Relaxed surfaces of AgCuZnSiTe4 (Pc)

Miller indices refer to the conventional cell with roughly a = 7.1 Å, b = 7.4 Å, c = 11.2 Å, beta = 129.5°. A slab's termination, or an adsorbate's site, needn't be the most stable one. Unless it was free, the lattice is the bulk crystal's, which may come from another functional.

A (010) slab (2 Ag, 2 Cu, 2 Si, 8 Te and 2 Zn atoms), relaxed in RPBE with the first 8 atoms held:
16
Lattice="7.2292 0 0 -0.005 8.8882 0 0 0 19.5063" pbc="T T F"
Te 1.035 8.846 8.266
Si 3.628 0.008 8.413
Ag 3.606 4.448 8.608
Te 0.765 4.518 8.618
Ag 7.223 0.003 10.898
Te 4.382 0.074 10.888
Si 0.011 4.452 11.093
Te 4.652 4.402 11.24
Te 4.426 2.094 7.149
Te 4.399 6.837 7.157
Cu 6.788 6.717 7.977
Zn 6.876 2.179 8.062
Zn 3.259 6.623 11.444
Cu 3.176 2.272 11.529
Te 0.787 2.393 12.349
Te 0.808 6.538 12.358

A (010) slab (2 Ag, 2 Cu, 2 Si, 8 Te and 2 Zn atoms), relaxed in RPBE with the first 8 atoms held:
16
Lattice="7.2292 0 0 -0.005 8.8882 0 0 0 19.5063" pbc="T T F"
Te 4.426 2.094 5.899
Te 4.399 6.837 5.907
Cu 6.788 6.717 6.727
Zn 6.876 2.179 6.812
Te 1.035 8.846 7.016
Si 3.628 0.008 7.163
Ag 3.606 4.448 7.358
Te 0.765 4.518 7.368
Te 4.415 0.084 9.621
Ag 0.086 0.123 9.69
Si 0.001 4.48 9.868
Te 4.63 4.373 10.179
Zn 3.275 6.625 10.173
Cu 3.148 2.226 10.275
Te 0.822 6.58 11.096
Te 0.797 2.451 11.168
